Relaxed surfaces of Cd2MgAs2 (I41/acd)

Miller indices refer to the conventional cell with roughly a = 12.5 Å, c = 25.2 Å. A slab's termination, or an adsorbate's site, needn't be the most stable one. Unless it was free, the lattice is the bulk crystal's, which may come from another functional.

A (112) slab (64 As, 64 Cd and 32 Mg atoms), relaxed in r2SCAN+rVV10:
160
Lattice="15.3592 0 0 0 17.7517 0 0 0 27.4402" pbc="T T F"
Cd 4.982 0.125 7.331
Cd 12.662 17.627 7.331
Cd 9.021 6.797 7.685
Cd 1.341 10.955 7.685
Cd 13.004 4.445 7.768
Cd 5.324 13.307 7.768
Cd 4.895 4.414 7.905
Cd 12.575 13.338 7.905
Cd 1.214 2.346 7.96
As 10.278 4.368 7.952
As 6.491 6.446 7.985
Cd 5.215 8.72 7.983
Cd 12.895 9.032 7.983
As 14.171 11.306 7.985
As 2.599 13.383 7.952
Cd 8.893 15.406 7.96
As 13.953 2.03 8.111
Mg 1.224 6.742 8.069
Mg 8.904 11.01 8.069
As 6.273 15.722 8.111
As 2.523 0.054 8.285
As 6.308 2.197 8.262
As 14.054 6.727 8.315
As 2.648 8.84 8.297
As 10.328 8.912 8.297
As 6.374 11.025 8.315
As 13.987 15.555 8.262
As 10.203 17.698 8.285
As 2.417 4.525 8.36
As 10.097 13.227 8.36
Mg 7.875 4.198 9.112
Mg 0.196 13.553 9.112
Mg 11.11 2.22 9.231
Mg 3.431 15.532 9.231
Mg 7.769 0.309 9.271
Mg 0.089 17.443 9.271
Cd 11.335 6.285 9.482
Cd 3.656 11.466 9.482
Cd 4.075 1.735 9.737
Cd 11.755 16.017 9.737
Cd 6.363 6.778 10.632
Cd 14.043 10.973 10.632
Cd 14.065 2.365 10.775
Cd 6.385 15.387 10.775
Mg 14.253 6.725 10.94
Mg 2.503 8.73 10.917
Mg 10.183 9.021 10.917
Mg 6.573 11.026 10.94
Mg 2.4 4.61 10.964
Mg 10.079 13.142 10.964
As 11.503 2.222 11.841
As 7.787 4.467 11.767
As 3.868 6.638 11.821
As 7.697 8.794 11.775
As 0.017 8.957 11.775
As 11.548 11.114 11.821
As 0.107 13.285 11.767
As 3.823 15.529 11.841
As 7.563 0.087 11.88
As 15.286 4.466 11.868
As 7.606 13.286 11.868
As 15.243 17.665 11.88
As 11.611 6.799 12
As 3.931 10.953 12
As 3.684 2.403 12.219
As 11.364 15.348 12.219
Mg 8.947 2.251 12.491
Mg 1.268 15.501 12.491
Cd 5.005 0.097 12.598
Cd 12.685 17.655 12.598
Cd 5.312 4.419 12.655
Cd 12.991 13.333 12.655
Cd 1.14 2.052 12.761
Cd 8.819 15.7 12.761
Cd 12.589 4.487 12.899
Cd 9.126 6.461 12.905
Cd 1.447 11.291 12.905
Cd 4.91 13.265 12.899
Cd 5.085 8.814 13.006
Cd 12.765 8.938 13.006
Cd 7.695 8.814 14.434
Cd 0.015 8.938 14.434
Cd 0.191 4.487 14.541
Cd 3.654 6.461 14.535
Cd 11.334 11.291 14.535
Cd 7.871 13.265 14.541
Cd 11.641 2.052 14.679
Cd 3.961 15.7 14.679
Cd 7.775 0.097 14.842
Cd 7.469 4.419 14.786
Cd 15.148 13.333 14.786
Cd 0.095 17.655 14.842
Mg 3.833 2.251 14.949
Mg 11.513 15.501 14.949
As 9.096 2.403 15.221
As 1.416 15.348 15.221
As 1.169 6.799 15.44
As 8.849 10.953 15.44
As 5.217 0.087 15.56
As 1.278 2.222 15.599
As 12.854 4.466 15.572
As 8.912 6.638 15.62
As 1.232 11.114 15.62
As 5.174 13.286 15.572
As 8.957 15.529 15.599
As 12.897 17.665 15.56
As 4.994 4.467 15.673
As 5.083 8.794 15.666
As 12.763 8.957 15.666
As 12.673 13.285 15.673
Mg 10.381 4.61 16.476
Mg 13.887 6.725 16.5
Mg 10.277 8.73 16.523
Mg 2.598 9.021 16.523
Mg 6.207 11.026 16.5
Mg 2.701 13.142 16.476
Cd 14.074 2.365 16.665
Cd 6.395 15.387 16.665
Cd 6.417 6.778 16.808
Cd 14.097 10.973 16.808
Cd 8.705 1.735 17.703
Cd 1.025 16.017 17.703
Cd 1.445 6.285 17.959
Cd 9.124 11.466 17.959
Mg 5.012 0.309 18.169
Mg 1.67 2.22 18.209
Mg 9.35 15.532 18.209
Mg 12.691 17.443 18.169
Mg 4.905 4.198 18.329
Mg 12.585 13.553 18.329
As 10.363 4.525 19.081
As 14.086 6.727 19.125
As 10.132 8.84 19.143
As 2.453 8.912 19.143
As 6.406 11.025 19.125
As 2.683 13.227 19.081
As 10.257 0.054 19.155
As 6.473 2.197 19.179
As 14.152 15.555 19.179
As 2.578 17.698 19.155
As 14.187 2.03 19.329
As 6.507 15.722 19.329
Mg 11.556 6.742 19.371
Mg 3.877 11.01 19.371
Cd 11.567 2.346 19.48
As 2.502 4.368 19.488
Cd 7.885 4.414 19.536
As 6.289 6.446 19.455
Cd 7.565 8.72 19.457
Cd 15.245 9.032 19.457
As 13.968 11.306 19.455
Cd 0.205 13.338 19.536
As 10.182 13.383 19.488
Cd 3.887 15.406 19.48
Cd 15.136 4.445 19.672
Cd 7.456 13.307 19.672
Cd 3.759 6.797 19.755
Cd 11.439 10.955 19.755
Cd 7.798 0.125 20.109
Cd 0.119 17.627 20.109

A (112) slab (64 As, 64 Cd and 32 Mg atoms), relaxed in r2SCAN+rVV10:
160
Lattice="15.3592 0 0 0 17.7517 0 0 0 27.4672" pbc="T T F"
Mg 15.295 0.095 7.628
Mg 7.615 17.657 7.628
Mg 11.617 2.172 7.707
Mg 3.938 15.58 7.707
Cd 3.815 2.263 7.816
Cd 11.598 6.65 7.783
Cd 3.918 11.102 7.783
Cd 11.495 15.489 7.816
As 9.02 2.089 7.877
As 1.34 15.662 7.877
As 5.12 0.049 8.043
Mg 15.281 4.366 7.992
Mg 7.602 13.385 7.992
As 12.799 17.703 8.043
As 1.253 2.195 8.248
As 5.256 4.438 8.162
As 12.753 4.378 8.17
As 8.955 6.69 8.18
As 5.008 8.705 8.211
As 12.688 9.047 8.211
As 1.276 11.062 8.18
As 12.936 13.314 8.162
As 5.074 13.374 8.17
As 8.933 15.557 8.248
As 1.18 6.6 8.291
As 8.86 11.151 8.291
Mg 6.444 6.645 8.884
Mg 14.124 11.106 8.884
Cd 2.49 8.737 9.087
Cd 10.17 9.014 9.087
Cd 9.75 4.367 9.245
Cd 2.899 4.927 9.238
Cd 10.578 12.825 9.238
Cd 2.07 13.385 9.245
Cd 6.857 2.677 9.345
Cd 14.257 7.281 9.314
Cd 6.577 10.47 9.314
Cd 14.536 15.075 9.345
Cd 9.941 0.289 9.571
Cd 2.261 17.463 9.571
Cd 12.916 0.005 10.717
Cd 5.237 17.746 10.717
Cd 12.996 4.39 10.864
Cd 8.982 6.922 10.938
Cd 1.303 10.83 10.938
Cd 5.316 13.362 10.864
Cd 1.125 2.444 10.96
Cd 8.805 15.308 10.96
Cd 5.057 4.478 11.103
Cd 12.737 13.274 11.103
Cd 5.068 8.708 11.184
Cd 12.748 9.044 11.184
Mg 1.199 6.583 11.301
Mg 8.879 11.169 11.301
As 10.271 4.294 11.847
As 6.522 6.531 11.808
As 14.201 11.221 11.808
As 2.592 13.457 11.847
As 14.012 2.099 11.947
As 6.498 2.183 11.942
As 14.178 15.569 11.942
As 6.333 15.653 11.947
As 2.525 4.413 12.023
As 14.007 6.642 11.97
As 2.558 8.745 12.014
As 10.238 9.006 12.014
As 6.328 11.11 11.97
As 10.205 13.338 12.023
As 2.618 0.085 12.086
As 10.298 17.667 12.086
Mg 7.857 4.279 12.829
Mg 0.177 13.473 12.829
Mg 7.798 0.111 12.868
Mg 11.375 2.164 12.889
Cd 11.361 6.481 12.88
Cd 3.682 11.271 12.88
Mg 3.696 15.588 12.889
Mg 0.118 17.641 12.868
Cd 4.018 2.138 13.029
Cd 11.698 15.613 13.029
Cd 6.212 6.738 14.438
Cd 13.891 11.014 14.438
Cd 14.228 2.395 14.587
Mg 2.373 4.597 14.638
Mg 14.214 6.712 14.578
Mg 2.432 8.765 14.599
Mg 10.112 8.987 14.599
Mg 6.534 11.04 14.578
Mg 10.053 13.155 14.638
Cd 6.548 15.357 14.587
As 7.705 4.462 15.444
As 7.612 8.791 15.381
As 15.291 8.961 15.381
As 0.025 13.289 15.444
As 7.671 0.13 15.453
As 11.582 2.234 15.498
As 3.732 6.693 15.525
As 11.577 6.777 15.521
As 3.897 10.975 15.521
As 11.411 11.059 15.525
As 3.902 15.518 15.498
As 15.351 17.621 15.453
As 15.318 4.582 15.62
As 7.638 13.17 15.62
As 3.708 2.345 15.66
As 11.388 15.407 15.66
Mg 9.031 2.293 16.166
Mg 1.351 15.459 16.166
Cd 5.162 0.168 16.283
Cd 12.841 17.584 16.283
Cd 5.173 4.398 16.364
Cd 12.853 13.354 16.364
Cd 1.248 1.954 16.529
Cd 9.105 6.432 16.507
Cd 1.425 11.32 16.507
Cd 8.927 15.798 16.529
Cd 12.593 4.486 16.603
Cd 4.914 13.266 16.603
Cd 4.993 8.881 16.751
Cd 12.673 8.871 16.751
Cd 0.289 8.587 17.896
Cd 7.969 9.164 17.896
Cd 3.373 6.199 18.123
Cd 11.053 11.553 18.123
Cd 11.332 1.594 18.153
Cd 7.331 3.949 18.229
Cd 0.48 4.509 18.222
Cd 8.16 13.243 18.222
Cd 15.011 13.803 18.229
Cd 3.653 16.157 18.153
Cd 7.74 0.139 18.38
Cd 0.06 17.613 18.38
Mg 3.786 2.23 18.583
Mg 11.466 15.521 18.583
As 9.05 2.275 19.176
As 8.977 6.681 19.219
As 1.297 11.071 19.219
As 1.37 15.476 19.176
As 5.222 0.171 19.256
As 1.275 2.186 19.287
As 4.974 4.438 19.305
As 12.836 4.498 19.297
As 5.156 13.254 19.297
As 12.653 13.314 19.305
As 8.954 15.565 19.287
As 12.901 17.581 19.256
As 5.11 8.827 19.425
As 12.79 8.925 19.425
Mg 10.308 4.509 19.475
Mg 2.628 13.242 19.475
As 1.21 6.787 19.59
As 8.89 10.965 19.59
Cd 13.992 2.226 19.684
Cd 6.415 6.613 19.652
Cd 14.094 11.138 19.652
Cd 6.312 15.526 19.684
Mg 13.972 6.704 19.76
Mg 10.294 8.781 19.839
Mg 2.615 8.971 19.839
Mg 6.292 11.048 19.76

A (110) slab (64 As, 64 Cd and 32 Mg atoms), relaxed in r2SCAN+rVV10:
160
Lattice="15.3592 0 0 -5.1007 14.4875 0 0 0 32.4696" pbc="T T F"
As 5.245 1.651 7.001
As -2.666 12.837 7.001
As 7.731 5.515 7.201
As 10.208 8.972 7.201
Mg 5.544 4.121 7.626
Mg -2.965 10.366 7.626
Cd 2.814 1.12 7.681
Cd 10.277 6.407 7.704
Cd 7.661 8.081 7.704
Cd -0.235 13.368 7.681
As 3.833 5.645 9.116
As -1.254 8.843 9.116
Cd 6.48 1.01 9.275
Cd -3.902 13.477 9.275
Cd 8.716 4.385 9.406
Cd 9.222 10.102 9.406
As 1.104 1.82 9.537
As 1.475 12.667 9.537
As 11.692 5.285 9.561
As 6.246 9.203 9.561
As 9.018 1.809 9.678
As 8.92 12.679 9.678
Cd 6.328 6.144 9.846
Mg -1.332 6.301 9.757
Mg 3.911 8.186 9.757
Cd 11.61 8.343 9.846
Mg 11.419 2.774 9.956
Cd 3.418 3.133 10.003
Cd -0.839 11.355 10.003
Mg 6.519 11.713 9.956
Mg -0.12 2.853 11.594
Cd 2.748 5.963 11.628
Cd -0.169 8.524 11.628
Mg 2.698 11.634 11.594
Cd 2.417 0.642 11.654
As 5.139 2.009 11.691
As 0.148 5.462 11.676
As 2.431 9.026 11.676
As -2.56 12.478 11.691
Cd 0.162 13.845 11.654
Cd 10.373 6.119 11.819
Cd 7.565 8.369 11.819
Cd 10.053 0.709 11.85
As 12.823 1.896 11.902
Mg 7.64 2.808 11.925
As 7.793 5.474 11.931
As 10.145 9.013 11.931
Mg 10.298 11.679 11.925
As 5.115 12.591 11.902
Cd 7.886 13.779 11.85
As 1.404 1.857 13.807
Cd -1.191 6.326 13.796
Cd 3.77 8.161 13.796
As 1.175 12.63 13.807
Mg 4.071 2.719 13.939
Cd 11.394 2.913 13.896
Cd 6.544 11.574 13.896
Mg -1.492 11.769 13.939
As 3.903 5.366 14.001
As -1.324 9.122 14.001
As 8.891 1.892 14.084
As 11.656 5.573 14.114
Mg 6.429 6.096 14.075
Mg 11.509 8.391 14.075
As 6.282 8.914 14.114
As 9.047 12.595 14.084
Cd 1.255 4.445 14.231
Cd 1.324 10.043 14.231
Cd 14.361 0.813 14.258
Cd 3.577 13.675 14.258
Cd 2.29 0.906 16.149
Mg 7.497 2.757 16.12
Mg 10.441 11.731 16.12
Cd 0.289 13.581 16.149
As 5.096 1.742 16.16
As 12.885 1.871 16.179
Cd 10.111 6.192 16.155
Cd 7.827 8.296 16.155
As 5.053 12.616 16.179
As -2.517 12.746 16.16
Cd 10.378 1.052 16.315
Mg 12.991 4.487 16.349
As 7.603 5.372 16.291
As 0.033 5.502 16.309
Cd 2.84 6.338 16.32
Cd -0.261 8.15 16.32
As 2.545 8.985 16.309
As 10.335 9.115 16.291
Mg 4.947 10 16.349
Cd 7.561 13.435 16.315
Cd 3.874 2.799 18.239
Cd 6.127 6.431 18.211
Cd 11.811 8.056 18.211
Cd -1.295 11.689 18.239
Mg 14.059 1.147 18.394
As 8.833 1.671 18.356
As 11.597 5.351 18.386
As 6.341 9.136 18.386
As 9.105 12.817 18.356
Mg 3.879 13.34 18.394
As 1.227 1.878 18.469
Mg 1.058 4.525 18.531
Mg 1.52 9.962 18.531
As 1.352 12.609 18.469
Cd 9.094 4.331 18.573
Cd 8.844 10.157 18.573
Cd 6.32 0.918 18.673
As 3.726 5.387 18.663
As -1.147 9.101 18.663
Cd -3.741 13.57 18.673
As 12.695 1.77 20.538
Mg 12.848 4.436 20.544
Mg 5.09 10.052 20.544
As 5.243 12.718 20.538
As 7.666 5.348 20.567
Cd 10.436 6.535 20.619
Cd 7.502 7.953 20.619
As 10.273 9.14 20.567
Cd 10.116 1.125 20.651
Cd 7.823 13.362 20.651
Cd 2.381 1.28 20.842
As 4.982 1.782 20.794
As -0.01 5.235 20.778
Cd 2.713 6.602 20.816
Cd -0.134 7.886 20.816
As 2.589 9.253 20.778
As -2.403 12.705 20.794
Cd 0.198 13.207 20.842
Mg 5.249 4.391 20.876
Mg -2.67 10.097 20.876
Cd 1.711 4.111 22.466
Mg 9.069 4.47 22.514
Mg 8.869 10.018 22.514
Cd 0.868 10.377 22.466
Cd 14.16 1.099 22.624
Cd 3.778 13.388 22.624
Mg 6.461 0.943 22.712
Mg -3.882 13.545 22.712
As 11.471 5.435 22.791
As 6.468 9.053 22.791
As 8.797 1.959 22.908
As 4.025 5.424 22.933
As -1.446 9.064 22.933
As 9.141 12.528 22.908
Cd 11.773 2.858 23.064
Cd 6.165 11.629 23.064
Cd -1.351 6.234 23.195
Cd 3.93 8.254 23.195
As 1.297 1.599 23.353
As 1.282 12.889 23.353
Cd 10.212 0.837 24.766
Mg -0.415 3.122 24.844
Cd 2.315 6.124 24.789
Cd 0.264 8.363 24.789
Mg 2.994 11.365 24.844
Cd 7.726 13.65 24.766
As 12.758 1.728 25.269
As 5.18 12.759 25.269
As -0.116 5.593 25.468
As 2.695 8.894 25.468

A (114) slab (64 As, 64 Cd and 32 Mg atoms), relaxed in r2SCAN+rVV10 with the first 60 atoms held:
160
Lattice="17.7517 0 0 8.8759 21.7313 0 0 0 26.7408" pbc="T T F"
Mg 11.157 6.389 11.871
Cd 19.81 11.719 11.855
Cd 15.372 0.699 11.964
Cd 6.859 6.327 12.039
As 11.095 9.016 12.037
As 19.971 9.016 12.037
As 15.691 9.182 11.999
As 15.374 20.048 11.999
Cd 6.859 0.913 12.142
Cd 11.297 11.815 12.116
Mg 15.595 11.993 12.115
Mg 24.471 16.978 12.066
Cd 20.172 17.157 12.065
As 11.095 19.956 12.144
As 19.971 19.956 12.144
Cd 15.372 6.542 12.217
As 6.499 8.924 12.182
As 24.567 19.789 12.182
Mg 11.157 0.852 12.31
Cd 10.934 17.253 12.326
Cd 8.781 9.961 13.096
Cd 17.774 4.662 13.216
Mg 17.583 15.354 13.213
As 4.33 1.837 13.3
Cd 13.408 9.697 13.282
Cd 4.46 10.149 13.292
As 17.816 12.738 13.275
As 22.125 12.785 13.341
Mg 13.483 15.253 13.284
As 13.378 1.696 13.4
As 8.984 1.884 13.366
Cd 13.292 4.332 13.448
As 8.768 12.597 13.375
As 13.422 12.644 13.441
As 17.687 1.742 13.466
Cd 4.343 4.783 13.459
Cd 17.73 9.819 13.525
Mg 9.045 20.858 13.528
Mg 13.145 20.959 13.456
Cd 8.97 4.52 13.644
Mg 6.595 13.629 14.431
Cd 15.694 18.959 14.415
Cd 20.132 7.939 14.524
Mg 2.157 2.487 14.626
Cd 6.455 2.666 14.625
As 11.253 5.557 14.559
Cd 10.893 13.568 14.599
As 6.657 16.256 14.597
As 15.533 16.256 14.597
As 19.812 16.423 14.559
As 19.812 5.298 14.742
As 6.657 5.465 14.703
As 15.533 5.465 14.703
Cd 10.893 8.153 14.702
As 11.253 16.164 14.742
Cd 24.207 19.055 14.676
Mg 19.909 19.234 14.675
Cd 20.132 13.782 14.777
Cd 15.694 2.762 14.886
Mg 6.595 8.092 14.87
As 4.199 8.936 8.1
As 9.106 8.949 8.071
As 18.037 9.149 8.069
As 13.113 9.176 8.074
Cd 6.647 8.797 8.34
Cd 15.585 9.399 8.497
Cd 4.95 11.404 8.745
Cd 8.4 11.397 8.769
Cd 17.709 11.699 8.856
Cd 13.398 11.696 8.955
As 2.146 2.198 9.091
As 6.676 13.313 9.062
As 11.091 1.821 9.208
As 6.713 1.639 9.45
As 15.549 1.593 9.397
Mg 11.063 9.906 9.442
Mg 20.041 9.972 9.411
As 20.263 12.662 9.381
As 10.84 12.555 9.583
As 15.568 12.856 9.633
Cd 6.586 4.207 9.847
Cd 19.858 21.138 9.792
Cd 15.59 4.185 9.872
Cd 11.18 15.048 10.038
Cd 19.862 15.116 9.965
Mg 15.569 15.289 10.085
Mg 2.177 4.526 10.283
Mg 13.499 8.102 10.399
Cd 13.265 2.378 10.493
Cd 8.986 2.535 10.547
Mg 8.741 8.061 10.513
Mg 17.796 8.185 10.524
Cd 2.242 0.207 10.585
Cd 4.409 2.288 10.607
Mg 4.408 8.073 10.626
As 22.281 16.43 10.592
As 17.633 5.586 10.718
As 8.916 16.317 10.749
Cd 17.758 2.234 10.764
As 8.983 5.404 10.819
As 13.352 5.464 10.824
As 13.31 16.204 10.83
As 17.757 16.401 10.783
Cd 8.895 18.903 10.841
As 4.483 5.488 10.86
Mg 8.488 13.587 10.944
Mg 22.584 13.702 10.898
Cd 13.409 18.705 11.129
Cd 22.283 19.026 11.156
Cd 17.586 18.909 11.387
Cd 9.042 17.304 15.354
Cd 22.096 17.186 15.585
Cd 13.219 17.507 15.612
Mg 12.92 0.779 15.842
Mg 9.264 0.893 15.797
As 4.4 9.017 15.917
As 13.268 8.993 15.88
As 8.769 9.077 15.922
Cd 17.733 17.309 15.9
As 13.317 20.008 15.911
As 17.87 8.895 16.022
Cd 17.745 12.247 15.977
As 8.87 19.811 15.958
As 17.711 19.895 15.992
Mg 13.344 6.408 16.115
Cd 13.343 12.193 16.134
As 22.098 19.782 16.149
Mg 17.707 6.296 16.217
Mg 9.011 6.42 16.228
Cd 8.766 11.946 16.194
Cd 22.239 12.103 16.248
Cd 15.51 14.273 16.156
Mg 4.253 6.378 16.342
Mg 15.574 9.954 16.457
Mg 11.058 20.923 16.656
Cd 15.447 21.164 16.703
Cd 24.518 21.096 16.776
Cd 11.166 10.274 16.894
Cd 19.913 10.296 16.869
Cd 6.77 15.074 16.949
As 2.184 1.625 17.108
As 6.912 1.926 17.158
Mg 15.462 4.509 17.33
Mg 6.689 4.575 17.299
As 11.038 12.841 17.291
As 19.955 12.887 17.344
As 15.24 1.818 17.36
As 6.661 12.66 17.532
As 15.606 12.283 17.65
As 11.075 1.168 17.679
Cd 4.353 2.784 17.786
Cd 17.795 2.782 17.885
Cd 9.352 3.084 17.972
Cd 12.802 3.077 17.995
Cd 2.167 5.081 18.243
Cd 11.105 5.683 18.401
As 13.552 5.545 18.641
As 4.638 5.305 18.667
As 17.467 5.332 18.672
As 8.646 5.532 18.67
